Relaxed surfaces of ThRh2Ge2 (I4/mmm)

Miller indices refer to the conventional cell with roughly a = 4.2 Å, c = 10.4 Å. A slab's termination, or an adsorbate's site, needn't be the most stable one. Unless it was free, the lattice is the bulk crystal's, which may come from another functional.

A (103) slab (6 Ge, 6 Rh and 3 Th atoms), relaxed in RPBE:
15
Lattice="4.2204 0 0 -2.1102 8.2285 0 0 0 22.3603" pbc="T T F"
Ge 0 7.465 8.042
Rh 2.11 1.695 8.458
Ge 0 2.86 8.475
Th 2.11 5.247 8.704
Rh 2.11 8.2 9.147
Rh 0 6.648 10.517
Ge 0 4.158 10.819
Th 2.11 1.735 11.18
Ge 2.11 7.54 11.541
Rh 2.11 5.05 11.843
Rh 0 3.497 13.213
Th 0 6.45 13.656
Ge 0 0.609 13.885
Rh 2.11 1.774 13.903
Ge 2.11 4.233 14.318

A (103) slab with H added as an adsorbate (12 Ge, 1 H, 12 Rh and 6 Th atoms), relaxed in RPBE with the first 16 atoms held:
31
Lattice="8.4408 0 0 -2.1102 8.2285 0 0 0 22.3603" pbc="T T F"
Ge 0 7.465 6.792
Ge 4.22 7.465 6.792
Rh 2.11 1.695 7.208
Rh 6.33 1.695 7.208
Ge 0 2.86 7.225
Ge 4.22 2.86 7.225
Th 2.11 5.247 7.454
Th 6.331 5.247 7.454
Rh 2.11 8.2 7.897
Rh 6.331 8.2 7.897
Rh 0 6.648 9.267
Rh 4.22 6.648 9.267
Ge 0 4.158 9.569
Ge 4.22 4.158 9.569
Th 2.11 1.735 9.93
Th 6.331 1.735 9.93
Ge 2.11 7.543 10.282
Ge 6.331 7.524 10.297
Rh 6.328 5.035 10.583
Rh 2.113 5.06 10.6
Rh -0.003 3.516 11.967
Rh 4.224 3.529 11.973
Th 0.04 6.474 12.444
Th 4.184 6.49 12.437
Ge -0.006 0.589 12.626
Ge 4.228 0.74 12.611
Rh 2.09 1.766 12.653
Rh 6.352 1.796 12.659
Ge 2.105 4.214 13.063
Ge 6.334 4.272 13.062
H 2.116 7.24 13.347
